Relaxed structures: P-43m Cu3NbSe4(100) on I-42m Cu2CdGeSe4(001)

2 cells of Cu3NbSe4(100) on 2 of Cu2CdGeSe4(001), with [011] along [110]; the film is strained by +2.3% and +2.3% in the plane and −0.9% along its normal. The learned potential PET-MAD placed the film on the substrate, for up to three pairs of terminations. DFT then relaxed up to 6 Å on each side of the interface, with the rest of the substrate held and the rest of the film rigid, and the same atoms of each slab alone.

The interface (8 Cd, 40 Cu, 8 Ge, 8 Nb and 64 Se atoms), relaxed in r2SCAN+rVV10:
128
Lattice="5.754 5.754 0 -5.754 5.754 0 0 0 56" pbc="T T F"
Se -1.153 1.435 6.723
Se 1.166 4.33 6.72
Cu -2.875 5.766 6.667
Cu 2.879 5.766 6.667
Se -1.153 7.189 6.723
Se 1.166 10.084 6.72
Cd 2.874 2.876 8.175
Ge -0.001 5.752 8.249
Ge 5.753 5.752 8.249
Cd 2.874 8.63 8.175
Se -1.341 4.424 9.736
Se 4.413 4.424 9.736
Se -4.416 7.083 9.736
Se 1.338 7.083 9.736
Cu 0 2.877 10.986
Cu -2.877 5.754 10.986
Cu 2.877 5.754 10.986
Cu 0 8.631 10.986
Se -1.55 1.55 12.249
Se -4.204 4.204 12.249
Se 1.55 4.204 12.249
Se -1.55 7.304 12.249
Cd 0 0 13.745
Ge -2.877 2.877 13.745
Ge 2.877 2.877 13.745
Cd 0 5.754 13.745
Se 1.55 1.55 15.241
Se -1.55 4.204 15.241
Se 4.204 4.204 15.241
Se 1.55 7.304 15.241
Cu 0 2.877 16.505
Cu -2.877 5.754 16.505
Cu 2.877 5.754 16.505
Cu 0 8.631 16.505
Se -1.327 1.327 17.768
Se -4.427 4.427 17.768
Se 1.327 4.427 17.768
Se -1.327 7.081 17.768
Ge 0 0 19.264
Cd -2.877 2.877 19.264
Cd 2.877 2.877 19.264
Ge 0 5.754 19.264
Se 1.327 1.327 20.76
Se -1.327 4.427 20.76
Se 4.427 4.427 20.76
Se 1.327 7.081 20.76
Cu 0 2.877 22.014
Cu -2.877 5.754 22.015
Cu 2.877 5.754 22.016
Cu 0 8.631 22.017
Se -1.564 1.564 23.263
Se -4.206 4.205 23.271
Se 1.562 4.19 23.263
Se -1.55 7.304 23.271
Cd 5.651 5.664 24.733
Cd 0.097 5.842 24.734
Ge -2.861 8.637 24.776
Ge 2.856 8.623 24.776
Se 1.494 1.495 26.17
Se -1.5 4.258 26.171
Se 4.059 4.285 26.312
Se 1.689 7.222 26.312
Cu -0.001 8.633 27.027
Cu -0.003 2.876 27.384
Cu -2.88 5.754 27.417
Se -1.378 1.46 28.833
Se 1.369 4.296 28.832
Se -1.426 7.176 28.802
Se 1.417 10.088 28.801
Nb 2.872 5.755 30.075
Cu -0.005 0.023 30.218
Cu -2.852 2.878 30.174
Cu 2.842 2.878 30.173
Cu -0.005 5.732 30.218
Nb -2.882 5.755 30.181
Se 4.275 4.332 31.522
Se 1.469 7.178 31.522
Se -1.468 4.327 31.581
Se -4.296 7.184 31.581
Cu -2.881 5.756 32.944
Cu 2.873 5.756 32.895
Se -4.3 4.327 34.315
Se 1.454 4.327 34.315
Se -1.464 7.186 34.315
Se 4.29 7.186 34.315
Cu -0.003 0.004 35.699
Cu 2.868 2.878 35.717
Nb -2.88 5.755 35.706
Cu -0.003 5.758 35.699
Nb 2.874 5.755 35.706
Cu 2.868 8.632 35.717
Se -1.453 4.334 37.099
Se 4.301 4.334 37.099
Se -4.312 7.173 37.099
Se 1.442 7.173 37.099
Cu -2.882 5.755 38.492
Cu 2.872 5.755 38.492
Se -4.3 4.327 39.888
Se 1.454 4.327 39.888
Se -1.464 7.186 39.888
Se 4.29 7.186 39.888
Cu -0.003 0.004 41.272
Cu 2.868 2.878 41.291
Nb -2.88 5.755 41.28
Cu -0.003 5.758 41.272
Nb 2.874 5.755 41.28
Cu 2.868 8.632 41.291
Se -1.453 4.334 42.672
Se 4.301 4.334 42.672
Se -4.312 7.173 42.672
Se 1.442 7.173 42.672
Cu -2.882 5.755 44.065
Cu 2.872 5.755 44.065
Se 1.453 4.328 45.424
Se 4.299 7.178 45.419
Se -4.29 4.34 45.487
Se -1.468 7.165 45.486
Cu 0.019 0.056 46.824
Cu -2.825 2.892 46.828
Cu 2.825 2.86 46.83
Cu -0.016 5.705 46.825
Nb 2.878 5.753 46.785
Nb -2.876 5.751 46.931
Se 1.425 1.449 48.218
Se -1.419 4.296 48.215
Se 1.433 7.197 48.205
Se -1.435 10.064 48.212
Cu 2.869 5.749 49.351

The strained slab of P-43m Cu3NbSe4(100) alone (24 Cu, 8 Nb and 32 Se atoms), relaxed in r2SCAN+rVV10:
64
Lattice="5.754 5.754 0 -5.754 5.754 0 0 0 35.84" pbc="T T F"
Cu -2.881 5.759 7.068
Se -1.425 1.458 8.194
Se 1.421 4.303 8.193
Se -1.44 7.197 8.203
Se 1.434 10.072 8.203
Nb 2.874 5.758 9.479
Cu -0.011 0.065 9.59
Cu -2.819 2.872 9.59
Cu 2.813 2.889 9.59
Cu 0.007 5.695 9.59
Nb -2.88 5.758 9.637
Se 4.292 4.341 10.921
Se 1.457 7.174 10.922
Se -1.45 4.328 11.002
Se -4.309 7.186 11.003
Cu 2.875 5.757 12.311
Cu -2.879 5.758 12.368
Se -4.298 4.328 13.735
Se 1.456 4.328 13.735
Se -1.462 7.188 13.735
Se 4.292 7.188 13.735
Cu -0.001 0.005 15.118
Cu 2.869 2.879 15.137
Nb -2.879 5.756 15.126
Cu -0.001 5.759 15.118
Nb 2.875 5.756 15.126
Cu 2.869 8.633 15.137
Se -1.451 4.335 16.519
Se 4.303 4.335 16.519
Se -4.31 7.174 16.518
Se 1.444 7.174 16.518
Cu -2.881 5.756 17.912
Cu 2.873 5.756 17.912
Se -4.298 4.328 19.308
Se 1.456 4.328 19.308
Se -1.462 7.188 19.308
Se 4.292 7.188 19.308
Cu -0.001 0.005 20.692
Cu 2.869 2.879 20.71
Nb -2.879 5.756 20.7
Cu -0.001 5.759 20.692
Nb 2.875 5.756 20.7
Cu 2.869 8.633 20.71
Se -1.451 4.335 22.092
Se 4.303 4.335 22.092
Se -4.31 7.174 22.092
Se 1.444 7.174 22.092
Cu -2.881 5.756 23.485
Cu 2.873 5.756 23.485
Se 1.455 4.329 24.844
Se 4.301 7.179 24.838
Se -4.289 4.341 24.906
Se -1.466 7.166 24.906
Cu 0.02 0.057 26.243
Cu -2.823 2.893 26.248
Cu -0.015 5.706 26.245
Nb 2.88 5.754 26.205
Cu 2.827 2.861 26.25
Nb -2.875 5.752 26.351
Se 1.427 1.45 27.638
Se -1.418 4.297 27.635
Se 1.435 7.198 27.625
Se -1.433 10.065 27.631
Cu 2.87 5.75 28.771
